Relaxed point defects in La2InTe (Cmcm)

Each is one defect in a periodic cell, named by the atoms that it adds and removes. Nearby atoms may have rearranged, and its site needn't be the most stable one. Unless it was free, the lattice is the bulk crystal's, which may come from another functional.

One Te vacancy (In12La24Te11), relaxed in r2SCAN+rVV10:
47
Lattice="9.4423 0 -4.5179 -2.3606 -12.5005 0 -14.1634 -25.001 -9.0357" pbc="T T T"
La -7.076 -29.512 -12.424
In -7.072 -26.032 -12.421
La -4.727 -23.235 -12.425
La -9.45 -33.042 -10.175
Te -9.427 -29.811 -10.18
Te -4.719 -29.802 -10.181
La -9.446 -26.609 -10.156
La -4.712 -26.6 -10.165
In -7.064 -24.015 -10.186
In -2.369 -23.986 -10.176
La -2.339 -20.532 -10.179
La -11.795 -29.481 -7.919
In -11.819 -25.971 -7.905
In -7.081 -26.004 -7.909
La -9.432 -23.39 -7.915
La -4.727 -23.398 -7.903
Te -9.423 -20.209 -7.922
Te -4.715 -20.218 -7.936
Te -0.003 -20.215 -7.904
La -4.717 -16.984 -7.915
La 0.006 -16.992 -7.907
In 0 -13.494 -7.908
La 2.362 -10.902 -7.901
La -9.445 -26.603 -5.652
La -7.068 -20.51 -5.652
Te -7.076 -17.288 -5.652
La 2.363 -14.114 -5.651
In -7.085 -24.004 -5.646
La -2.38 -20.514 -5.639
Te -2.36 -17.293 -5.647
Te 2.367 -17.312 -5.633
La -2.356 -14.108 -5.646
In 0.003 -11.501 -5.646
In 4.734 -11.514 -5.627
La 4.693 -8.037 -5.631
La -4.722 -16.987 -3.383
In -4.724 -13.506 -3.388
In 0.001 -13.498 -3.387
La -2.369 -10.899 -3.39
La 2.354 -10.899 -3.385
Te -2.372 -7.72 -3.355
Te 2.336 -7.716 -3.37
La 2.362 -4.491 -3.378
La -2.353 -14.101 -1.13
In -0.014 -11.494 -1.116
La 0.003 -8.039 -1.12
Te -0.007 -4.804 -1.119
